Relaxed structures from a DFT study of Na on Ga's site at the threading screw (c-type) dislocation in GaN (P63mc)

They can include metastable forms and reference structures, such as a clean host or a free molecule. Learned potentials proposed many of the starting structures, and made any amorphous part.

The defect in the dipole's cell (Ga335N336Na, charge -1, net moment 1 μB), relaxed in r2SCAN:
672
Lattice="17.5781 -19.2567 2.5678 20.6375 19.2567 -2.5087 0 0 10.3674" pbc="T T T"
N 15.376 13.3 -1.394
N 16.963 10.535 -1.337
N 23.307 10.565 -1.302
N 24.891 13.334 -1.297
N 20.135 10.552 -1.241
N 18.544 13.312 -1.195
N 21.719 13.325 -1.166
N 20.114 16.085 -0.963
N 23.29 16.095 -1.002
Ga 13.747 8.7 -0.913
Ga 26.512 8.738 -0.887
Ga 15.343 11.454 -0.799
Ga 15.341 5.95 -0.652
Ga 24.925 5.986 -0.66
Ga 16.938 8.704 -0.678
Ga 23.325 8.728 -0.66
Ga 24.92 11.481 -0.734
Ga 20.132 8.718 -0.591
Ga 18.533 11.46 -0.619
Ga 21.728 11.471 -0.598
Ga 16.932 14.209 -0.581
Ga 18.537 5.965 -0.497
Ga 21.729 5.981 -0.495
Ga 20.124 14.215 -0.469
Ga 23.318 14.224 -0.517
N 4.252 3.242 -0.264
Ga 16.948 3.214 -0.316
Ga 20.135 3.227 -0.258
Ga 23.31 3.247 -0.308
Ga 18.512 16.962 -0.263
Ga 21.701 16.967 -0.241
N 32.76 3.195 -0.083
Ga 12.197 0.46 0.022
Ga 15.383 0.467 -0.001
Ga 18.566 0.472 0.019
Ga 21.735 0.486 0.039
Ga 24.878 0.52 0.033
N 7.496 3.23 0.052
N 9.263 0.387 0.231
Ga 2.632 2.289 0.213
Ga 17.008 -2.283 0.33
Ga 5.828 2.286 0.343
Ga 34.435 2.267 0.314
Ga 23.383 -2.26 0.404
N 28.241 -3.171 0.503
Ga 13.825 -2.284 0.483
N 31.195 5.949 0.459
N 9.051 5.95 0.501
Ga 26.556 -2.231 0.642
Ga 31.218 2.169 0.565
N 10.618 8.704 0.698
N 29.649 8.728 0.722
Ga 24.978 -5.015 0.797
N 8.947 -3.145 0.771
N 29.5 3.094 0.845
N 10.737 3.214 0.807
Ga 32.841 5.009 0.783
N 7.428 -5.923 0.914
Ga 12.243 -5.024 0.904
Ga 10.633 -2.246 0.935
Ga 9.049 2.383 0.868
Ga 7.392 5.031 0.867
N 28.04 5.958 0.93
N 12.219 5.944 0.975
N 13.789 8.696 1.043
Ga 10.649 -7.772 1.132
Ga 26.567 -7.781 1.086
N 31.37 -3.165 1.146
N 26.475 8.734 1.07
Ga 28.148 -4.996 1.197
Ga 8.984 7.779 1.15
N 15.388 11.438 1.154
N 24.895 11.498 1.222
N 5.812 -3.163 1.308
Ga 29.665 4.985 1.296
N 15.367 5.92 1.305
N 24.89 5.957 1.298
N 16.96 8.686 1.276
N 23.307 8.723 1.295
N 18.551 11.462 1.334
Ga 29.737 -7.788 1.45
Ga 9.062 -4.987 1.357
N 13.797 3.137 1.443
N 26.458 3.168 1.408
Ga 10.58 5.023 1.391
N 20.133 8.706 1.363
N 21.722 11.481 1.356
N 16.976 14.219 1.372
N 23.307 14.253 1.438
Ga 7.475 -7.773 1.491
N 34.518 -3.173 1.503
Ga 29.724 -2.197 1.543
N 18.546 5.934 1.458
N 21.721 5.949 1.46
Ga 12.16 7.787 1.54
Ga 28.107 7.794 1.533
N 20.137 14.236 1.484
N 16.966 3.166 1.642
Ga 13.753 10.536 1.649
Ga 31.323 -5.032 1.683
N 7.162 -0.373 1.656
N 20.143 3.18 1.699
N 23.314 3.185 1.65
Ga 26.519 10.563 1.714
N 18.55 16.994 1.69
N 21.715 17.002 1.713
Ga 5.874 -5.032 1.778
N 1.023 -0.408 1.832
N 4.164 -0.39 1.793
N 32.871 -0.378 1.827
N 28.208 0.337 1.763
Ga 26.515 5.049 1.84
Ga 15.343 7.782 1.844
Ga 15.367 13.256 1.837
Ga 7.396 -2.255 1.882
N 36.064 -0.409 1.886
Ga 28.075 2.265 1.937
Ga 13.748 5.027 1.873
Ga 24.926 7.81 1.857
Ga 16.948 10.527 1.893
Ga 23.331 10.559 1.928
Ga 24.927 13.317 1.931
N 12.249 0.289 1.978
N 15.411 0.395 1.955
N 18.585 0.419 1.975
N 21.769 0.427 1.998
N 24.969 0.417 2.002
Ga 18.541 7.791 2.005
Ga 21.735 7.806 2.011
Ga 20.138 10.546 1.989
Ga 18.542 13.285 2.034
Ga 32.898 -2.291 2.13
N 29.516 -0.284 2.084
Ga 12.228 2.217 2.057
Ga 16.946 5.042 2.107
Ga 23.331 5.062 2.108
Ga 21.732 13.302 2.063
N 18.614 -16.021 2.226
Ga 4.247 -2.279 2.177
N 2.623 2.352 2.168
Ga 20.141 5.053 2.179
Ga 23.321 16.058 2.225
N 15.395 -16.027 2.26
N 17.015 -2.336 2.285
N 20.207 -2.325 2.276
Ga 8.804 0.34 2.303
Ga 15.378 2.287 2.325
Ga 24.924 2.32 2.332
N 5.807 2.379 2.292
N 34.451 2.351 2.27
Ga 20.127 16.043 2.264
N 13.836 -2.362 2.435
N 23.41 -2.321 2.365
Ga 18.559 2.301 2.412
Ga 21.743 2.311 2.423
N 17.001 -13.288 2.476
N 20.214 -13.283 2.495
N 18.613 -5.07 2.489
N 21.811 -5.061 2.543
N 13.779 -13.297 2.611
N 18.609 -10.547 2.594
N 17.011 -7.813 2.624
N 20.213 -7.805 2.616
N 15.419 -5.08 2.583
N 26.64 -2.345 2.625
Ga 2.599 0.463 2.571
Ga 5.716 0.473 2.574
Ga 31.349 0.548 2.638
Ga 34.474 0.453 2.641
Ga 37.651 0.456 2.636
N 31.231 2.434 2.559
N 23.427 -13.288 2.684
N 15.401 -10.554 2.666
N 21.816 -10.544 2.679
Ga 17.004 -0.453 2.709
Ga 20.182 -0.444 2.72
N 32.842 5.107 2.738
Ga 17.01 -16.971 2.768
N 13.812 -7.816 2.787
N 23.413 -7.8 2.759
N 25.008 -5.051 2.753
Ga 13.844 -0.461 2.756
Ga 23.371 -0.429 2.76
Ga 26.575 -0.432 2.797
N 8.964 2.268 2.824
N 7.422 5.059 2.821
N 12.195 -10.541 2.896
N 25.016 -10.55 2.916
N 12.231 -5.092 2.856
N 10.679 -2.423 2.895
Ga 18.604 -14.22 3.036
N 26.601 -7.798 3.042
Ga 18.616 -3.201 2.986
Ga 21.803 -3.188 3.03
Ga 4.203 3.213 2.961
Ga 15.407 -14.227 3.085
Ga 21.792 -14.219 3.134
N 10.607 -7.773 3.09
Ga 15.443 -3.211 3.069
Ga 10.715 -0.538 3.105
Ga 32.883 3.227 3.128
N 9.03 7.766 3.108
Ga 17.013 -11.473 3.218
Ga 20.201 -11.465 3.229
Ga 17.027 -5.962 3.203
Ga 20.209 -5.951 3.186
N 28.2 -5.063 3.156
Ga 24.999 -3.168 3.211
Ga 15.428 -8.725 3.331
Ga 18.613 -8.713 3.25
Ga 21.797 -8.706 3.322
Ga 23.39 -5.941 3.32
N 9.009 -4.993 3.318
Ga 7.377 3.179 3.264
N 29.611 5.044 3.273
Ga 13.819 -11.48 3.362
Ga 23.384 -11.467 3.398
N 7.43 -7.755 3.45
N 29.783 -7.8 3.406
Ga 13.852 -5.978 3.38
Ga 12.301 -3.244 3.362
N 10.626 4.97 3.353
Ga 24.974 -8.71 3.541
N 29.924 -2.479 3.49
N 12.202 7.751 3.498
N 28.057 7.805 3.491
Ga 12.235 -8.713 3.559
Ga 26.557 -5.95 3.616
N 31.413 -5.091 3.631
N 13.787 10.526 3.605
Ga 10.638 -11.485 3.66
Ga 10.653 -5.94 3.72
N 5.844 -4.981 3.736
Ga 28.188 -3.231 3.724
Ga 8.977 5.925 3.725
Ga 31.28 5.948 3.67
N 26.483 10.568 3.669
N 7.43 -2.173 3.841
N 13.793 4.985 3.831
N 26.447 5.032 3.796
N 15.374 7.762 3.8
N 24.89 7.801 3.812
N 16.964 10.531 3.847
N 15.378 13.293 3.789
Ga 9.06 -8.705 3.892
Ga 28.148 -8.713 3.873
N 27.939 2.243 3.876
Ga 10.57 8.699 3.926
N 20.139 10.548 3.942
N 23.31 10.562 3.882
N 24.894 13.329 3.887
Ga 29.746 -5.968 4.038
Ga 9.078 -3.17 3.976
N 12.241 2.175 4.002
Ga 10.564 3.137 4
Ga 29.553 3.27 3.977
N 18.55 7.778 3.958
N 21.721 7.794 3.964
Ga 29.696 8.716 3.955
N 18.552 13.302 3.988
N 21.722 13.321 4.017
Ga 7.476 -5.935 4.14
N 32.988 -2.275 4.077
N 4.256 -2.233 4.133
Ga 29.724 -0.686 4.132
N 16.963 5.011 4.061
N 20.135 5.027 4.132
N 23.298 5.039 4.061
Ga 12.152 5.931 4.202
Ga 28.085 5.987 4.163
N 20.121 16.078 4.22
N 23.294 16.092 4.181
N 15.381 2.247 4.279
N 24.868 2.284 4.286
Ga 13.747 8.698 4.271
Ga 26.518 8.729 4.299
Ga 31.388 -3.304 4.392
N 18.555 2.265 4.366
N 21.723 2.276 4.377
Ga 15.344 11.449 4.384
Ga 24.924 11.476 4.45
Ga 5.895 -3.178 4.532
N 2.65 0.502 4.524
N 5.852 0.535 4.507
Ga 15.341 5.949 4.532
Ga 24.92 5.985 4.53
Ga 16.939 8.701 4.505
Ga 23.328 8.726 4.524
N 31.337 0.423 4.578
N 34.507 0.489 4.592
N 37.681 0.494 4.589
Ga 26.497 3.254 4.641
Ga 20.134 8.715 4.593
Ga 18.537 11.454 4.565
Ga 21.731 11.468 4.586
Ga 16.94 14.193 4.603
N 17.011 -16.915 4.723
Ga 34.526 -3.233 4.726
N 13.777 -0.509 4.712
N 16.977 -0.49 4.664
N 20.159 -0.481 4.675
N 23.318 -0.477 4.713
Ga 13.741 3.199 4.666
Ga 18.538 5.963 4.687
Ga 21.73 5.978 4.69
Ga 20.128 14.21 4.714
Ga 23.321 14.221 4.667
N 26.416 -0.475 4.758
N 18.601 -3.225 4.941
Ga 7.508 -0.406 4.894
N 4.257 3.243 4.918
Ga 16.95 3.213 4.868
Ga 20.14 3.226 4.927
Ga 23.319 3.245 4.877
Ga 18.519 16.952 4.919
Ga 21.704 16.964 4.942
N 15.405 -14.172 5.04
N 18.606 -14.171 4.99
N 15.394 -3.231 5.026
N 21.807 -3.22 4.987
Ga 32.91 -0.511 5.041
Ga 4.259 -0.45 5.027
Ga 28.02 0.534 4.996
N 21.803 -14.165 5.088
N 20.214 -5.961 5.141
Ga 1.058 -0.46 5.061
Ga 36.089 -0.47 5.114
N 10.466 -0.407 5.085
N 32.867 3.249 5.059
N 17.008 -11.438 5.171
N 20.211 -11.436 5.182
N 18.612 -8.701 5.203
N 17.008 -5.965 5.157
N 25.018 -3.214 5.173
Ga 12.197 0.46 5.206
Ga 15.384 0.467 5.183
Ga 18.568 0.471 5.203
Ga 21.74 0.484 5.224
Ga 24.886 0.516 5.22
N 7.499 3.231 5.236
N 13.805 -11.435 5.317
N 15.407 -8.702 5.285
N 21.817 -8.702 5.276
N 13.797 -5.961 5.336
N 23.42 -5.961 5.277
N 12.168 -3.206 5.326
N 23.412 -11.448 5.352
N 9.264 0.388 5.414
Ga 2.639 2.29 5.396
Ga 15.418 -16.054 5.481
Ga 18.603 -16.048 5.452
N 12.199 -8.698 5.515
N 25.016 -8.717 5.498
Ga 17.008 -2.284 5.514
Ga 20.196 -2.277 5.503
Ga 5.831 2.286 5.527
Ga 34.477 2.278 5.503
N 10.6 -11.455 5.617
N 26.618 -5.958 5.575
Ga 23.384 -2.26 5.591
N 31.232 5.98 5.621
Ga 17.008 -13.301 5.704
Ga 20.193 -13.295 5.724
N 10.59 -5.934 5.68
Ga 18.612 -5.034 5.718
N 28.243 -3.177 5.683
Ga 13.825 -2.285 5.667
Ga 31.335 2.225 5.697
N 9.052 5.951 5.685
Ga 13.823 -13.299 5.841
Ga 18.606 -10.544 5.824
N 9.017 -8.698 5.849
N 28.195 -8.729 5.831
Ga 20.205 -7.786 5.846
Ga 15.426 -5.039 5.813
Ga 21.799 -5.026 5.772
Ga 26.564 -2.227 5.828
Ga 23.376 -13.301 5.91
Ga 15.421 -10.547 5.895
Ga 21.793 -10.541 5.908
Ga 17.018 -7.791 5.854
N 29.614 3.223 5.898
N 10.618 8.704 5.882
N 29.649 8.73 5.912
Ga 13.831 -7.793 6.016
Ga 23.39 -7.783 5.988
N 29.787 -5.959 5.995
Ga 24.98 -5.012 5.981
N 8.948 -3.147 5.955
N 10.739 3.215 5.991
Ga 32.865 5.019 5.98
Ga 24.978 -10.552 6.144
Ga 12.232 -10.547 6.117
N 7.428 -5.925 6.097
Ga 12.242 -5.026 6.088
Ga 10.633 -2.247 6.119
Ga 9.051 2.384 6.053
Ga 7.394 5.032 6.051
N 28.029 5.978 6.097
N 12.219 5.945 6.159
N 13.789 8.696 6.226
Ga 10.647 -7.774 6.316
Ga 26.566 -7.781 6.27
N 31.376 -3.18 6.325
Ga 8.984 7.78 6.334
N 26.475 8.738 6.252
N 15.389 11.438 6.338
Ga 28.148 -5 6.382
N 24.893 11.5 6.404
Ga 9.062 -4.988 6.541
N 5.814 -3.165 6.491
Ga 29.704 5.059 6.525
N 15.368 5.92 6.489
N 24.896 5.953 6.484
N 16.961 8.686 6.46
N 20.134 8.706 6.547
N 23.308 8.721 6.478
N 18.551 11.462 6.518
N 21.722 11.48 6.539
Ga 29.736 -7.791 6.634
N 13.798 3.137 6.627
N 26.522 3.162 6.598
Ga 10.581 5.024 6.575
N 18.547 5.933 6.641
N 21.725 5.947 6.644
N 16.975 14.22 6.558
N 23.306 14.254 6.621
Ga 7.476 -7.774 6.676
N 34.537 -3.2 6.682
Ga 29.728 -2.215 6.728
Ga 12.161 7.787 6.723
Ga 28.105 7.797 6.738
N 20.136 14.236 6.668
N 7.164 -0.374 6.839
N 16.969 3.166 6.825
N 23.335 3.183 6.833
Ga 13.753 10.537 6.833
Ga 31.324 -5.041 6.866
N 20.151 3.18 6.882
Ga 26.518 10.565 6.899
N 18.545 16.993 6.874
N 21.712 17.003 6.897
Ga 5.875 -5.033 6.962
N 32.923 -0.459 6.998
N 1.031 -0.412 7.015
N 4.168 -0.392 6.977
N 28.263 0.392 6.955
Ga 26.533 5.056 7.032
Ga 15.344 7.783 7.028
Ga 24.929 7.809 7.041
Ga 15.367 13.256 7.021
Ga 7.397 -2.256 7.066
N 36.083 -0.423 7.069
N 15.412 0.395 7.139
Ga 13.749 5.027 7.057
Ga 16.948 10.526 7.077
Ga 23.331 10.559 7.112
Ga 24.925 13.318 7.115
N 12.25 0.29 7.161
N 18.588 0.419 7.159
N 21.775 0.427 7.181
N 24.979 0.418 7.181
Ga 12.229 2.218 7.24
Ga 28.172 2.33 7.205
Ga 18.542 7.791 7.188
Ga 21.736 7.805 7.195
Ga 20.138 10.546 7.173
Ga 18.541 13.286 7.219
Ga 21.731 13.303 7.246
Ga 32.919 -2.336 7.314
N 29.535 -0.3 7.264
Ga 16.947 5.042 7.291
Ga 23.337 5.061 7.294
N 15.426 -16.02 7.434
N 18.626 -16.018 7.406
Ga 4.249 -2.281 7.361
N 2.635 2.351 7.352
Ga 20.143 5.052 7.363
Ga 20.124 16.044 7.448
Ga 23.319 16.059 7.409
N 17.017 -2.335 7.468
N 20.209 -2.323 7.459
N 23.413 -2.318 7.549
Ga 8.806 0.341 7.487
Ga 15.379 2.288 7.509
Ga 24.953 2.319 7.522
N 31.538 2.255 7.538
N 34.539 2.335 7.454
N 5.812 2.379 7.476
N 13.836 -2.361 7.618
Ga 18.563 2.301 7.595
Ga 21.754 2.312 7.606
N 17.01 -13.284 7.658
N 20.218 -13.281 7.678
N 18.615 -5.068 7.672
N 21.813 -5.059 7.727
N 13.797 -13.282 7.798
N 15.407 -10.548 7.849
N 18.612 -10.545 7.777
N 17.013 -7.81 7.808
N 20.215 -7.803 7.799
N 15.42 -5.078 7.766
N 26.65 -2.328 7.804
Ga 34.486 0.439 7.81
Ga 2.603 0.462 7.755
Ga 5.718 0.473 7.758
Ga 31.405 0.474 7.79
Ga 37.659 0.453 7.818
Ga 17.027 -16.97 7.949
N 23.428 -13.287 7.868
N 21.818 -10.543 7.862
N 23.415 -7.797 7.943
N 25.011 -5.045 7.936
Ga 13.845 -0.46 7.939
Ga 17.006 -0.452 7.893
Ga 20.185 -0.442 7.904
Ga 23.377 -0.426 7.946
N 32.855 5.074 7.939
N 13.814 -7.812 7.969
N 12.231 -5.091 8.04
Ga 26.589 -0.408 7.989
N 8.966 2.268 8.008
N 7.424 5.06 8.005
N 12.201 -10.531 8.073
N 25.017 -10.549 8.1
N 10.679 -2.423 8.079
Ga 4.209 3.213 8.146
Ga 18.609 -14.219 8.22
N 26.601 -7.797 8.226
Ga 18.617 -3.199 8.17
Ga 21.806 -3.186 8.214
Ga 15.418 -14.224 8.269
Ga 21.795 -14.219 8.318
N 10.607 -7.771 8.274
N 28.199 -5.061 8.34
Ga 15.444 -3.21 8.253
Ga 10.716 -0.537 8.289
Ga 32.941 3.171 8.299
N 9.031 7.767 8.292
Ga 17.016 -11.47 8.401
Ga 20.203 -11.464 8.412
Ga 18.614 -8.711 8.434
Ga 17.028 -5.96 8.386
Ga 20.21 -5.949 8.37
Ga 25.007 -3.159 8.394
Ga 7.38 3.179 8.448
N 29.621 5.229 8.403
Ga 13.826 -11.47 8.545
Ga 15.43 -8.72 8.514
Ga 21.798 -8.704 8.506
Ga 23.393 -5.938 8.503
N 9.008 -4.992 8.502
Ga 12.301 -3.243 8.546
N 10.626 4.97 8.537
Ga 23.385 -11.466 8.582
N 7.429 -7.753 8.634
N 29.783 -7.8 8.59
Ga 13.853 -5.975 8.562
Ga 12.238 -8.706 8.742
Ga 24.974 -8.709 8.725
N 29.927 -2.49 8.669
N 12.202 7.752 8.682
N 28.04 7.83 8.69
Ga 26.557 -5.948 8.8
N 31.414 -5.093 8.816
Ga 31.266 5.969 8.85
N 13.788 10.528 8.789
Ga 10.651 -11.469 8.852
Ga 10.653 -5.938 8.904
N 5.843 -4.98 8.92
Ga 28.189 -3.228 8.91
Na 29.985 3.146 8.924
Ga 8.978 5.926 8.909
N 26.476 10.579 8.854
N 7.428 -2.172 9.025
N 13.793 4.986 9.014
N 26.452 5.042 8.984
N 15.373 7.764 8.984
N 24.885 7.806 8.995
Ga 9.059 -8.702 9.078
Ga 28.148 -8.712 9.057
N 27.898 2.197 9.142
N 18.548 7.78 9.141
N 21.718 7.797 9.148
Ga 10.571 8.7 9.109
Ga 29.698 8.714 9.128
Ga 29.745 -5.967 9.221
Ga 9.078 -3.169 9.16
N 12.241 2.176 9.185
Ga 10.564 3.137 9.184
N 16.962 5.012 9.245
N 23.296 5.043 9.246
Ga 7.475 -5.934 9.325
N 32.982 -2.279 9.269
N 4.254 -2.232 9.317
Ga 29.705 -0.691 9.303
N 20.133 5.029 9.316
Ga 28.128 5.969 9.321
Ga 12.152 5.932 9.386
N 15.379 2.247 9.462
N 18.551 2.266 9.549
N 24.843 2.285 9.468
Ga 31.384 -3.306 9.579
N 21.713 2.277 9.559
Ga 5.894 -3.177 9.716
N 2.645 0.502 9.708
N 5.85 0.535 9.691
N 16.976 -0.489 9.847
N 31.296 0.415 9.778
N 34.486 0.482 9.771
N 37.671 0.493 9.774
Ga 13.74 3.2 9.849
Ga 26.501 3.25 9.813
N 17.043 -16.918 9.905
Ga 34.521 -3.23 9.914
N 13.776 -0.508 9.896
N 20.155 -0.481 9.858
N 23.309 -0.478 9.898
N 26.383 -0.505 9.947
N 18.601 -3.225 10.125
Ga 7.505 -0.406 10.079
N 15.418 -14.173 10.225
N 18.613 -14.171 10.175
N 15.395 -3.229 10.209
N 21.805 -3.221 10.17
Ga 1.052 -0.458 10.244
Ga 32.885 -0.501 10.223
Ga 4.255 -0.449 10.21
Ga 27.992 0.519 10.157
N 21.806 -14.165 10.272
N 17.008 -5.964 10.341
N 20.214 -5.961 10.324
Ga 36.076 -0.468 10.294
N 10.465 -0.406 10.269
N 17.013 -11.436 10.355
N 20.213 -11.435 10.366
N 18.614 -8.7 10.387
N 25.012 -3.222 10.354
N 13.812 -11.437 10.501
N 23.413 -11.447 10.536
N 15.409 -8.701 10.469
N 21.817 -8.702 10.46
N 13.8 -5.956 10.519
N 23.419 -5.963 10.46
N 12.168 -3.205 10.509
Ga 18.619 -16.048 10.637
Ga 15.458 -16.056 10.668
N 12.208 -8.685 10.698
N 25.016 -8.717 10.682
Ga 20.195 -2.277 10.687
N 10.633 -11.419 10.806
N 26.618 -5.958 10.759
Ga 17.015 -13.299 10.888
Ga 20.197 -13.293 10.908
N 10.591 -5.931 10.864
Ga 18.612 -5.033 10.902
Ga 13.826 -13.305 11.019
Ga 18.609 -10.543 11.008
N 9.018 -8.692 11.034
N 28.196 -8.728 11.015
Ga 17.02 -7.791 11.038
Ga 20.206 -7.785 11.029
Ga 15.428 -5.036 10.997
Ga 21.799 -5.026 10.956
Ga 23.378 -13.301 11.094
Ga 15.425 -10.548 11.078
Ga 21.794 -10.541 11.091
Ga 13.837 -7.786 11.2
Ga 23.39 -7.784 11.171
N 29.788 -5.954 11.178
Ga 24.978 -10.552 11.328
Ga 12.249 -10.531 11.305
